Relaxed surfaces of Bi2IrO6 (P42/mnm)

Miller indices refer to the conventional cell with roughly a = 5.0 Å, c = 10.2 Å. A slab's termination, or an adsorbate's site, needn't be the most stable one. Unless it was free, the lattice is the bulk crystal's, which may come from another functional.

A (110) slab with N added as an adsorbate (Bi16Ir8NO48, net moment 1.3 μB), relaxed in RPBE with the first 38 atoms held:
73
Lattice="10.2404 0 0 0 14.5574 0 0 0 21.9488" pbc="T T F"
O 0 3.633 6.2
O 0 10.911 6.2
O 3.698 7.268 6.633
O 6.543 7.268 6.633
O 3.698 14.547 6.633
O 6.543 14.547 6.633
Bi 1.738 7.271 7.756
Bi 8.502 7.271 7.756
Bi 1.738 14.55 7.756
Bi 8.502 14.55 7.756
Ir 5.12 7.27 7.894
Ir 5.12 14.548 7.894
O 1.562 2.313 8.013
O 8.678 2.313 8.013
Ir 0 3.629 7.978
O 1.558 4.945 8.028
O 8.683 4.945 8.028
O 1.562 9.592 8.013
O 8.678 9.592 8.013
Ir 0 10.908 7.978
O 1.558 12.223 8.028
O 8.683 12.223 8.028
Bi 3.305 3.63 8.082
Bi 6.935 3.63 8.082
Bi 3.305 10.909 8.082
Bi 6.935 10.909 8.082
O 5.12 1.807 8.213
O 5.12 5.456 8.219
O 5.12 9.085 8.213
O 5.12 12.734 8.219
O 3.357 7.271 9.205
O 6.883 7.271 9.205
O 3.357 14.55 9.205
O 6.883 14.55 9.205
O 0 7.277 9.553
O 0 14.556 9.553
O 0 3.617 9.883
O 0 10.895 9.883
O 3.367 3.628 10.228
O 6.874 3.627 10.229
O 3.353 10.914 10.231
O 6.886 10.914 10.232
O 5.12 1.834 11.244
O 5.12 5.488 11.208
O 5.12 9.131 11.234
O 5.12 12.753 11.202
O 1.611 5.967 11.312
O 8.628 5.965 11.313
Bi 3.325 7.267 11.347
Bi 6.913 7.265 11.347
Bi 3.307 0.024 11.353
Bi 6.933 0.025 11.353
O 1.555 1.328 11.42
O 8.685 1.328 11.419
Ir -0.001 7.326 11.435
O 1.567 13.256 11.415
O 8.673 13.256 11.415
Ir 0 0.014 11.459
Ir 5.12 3.657 11.539
Ir 5.12 10.942 11.544
O 1.54 8.586 11.585
O 8.698 8.585 11.582
Bi 1.739 3.671 11.665
Bi 8.502 3.672 11.665
Bi 1.739 10.968 11.68
Bi 8.502 10.968 11.679
O 3.695 3.685 12.8
O 6.545 3.686 12.8
O 3.696 10.968 12.805
O 6.544 10.969 12.805
O 0 14.548 13.24
N 0.003 6.541 13.26
O 0.002 7.581 13.871
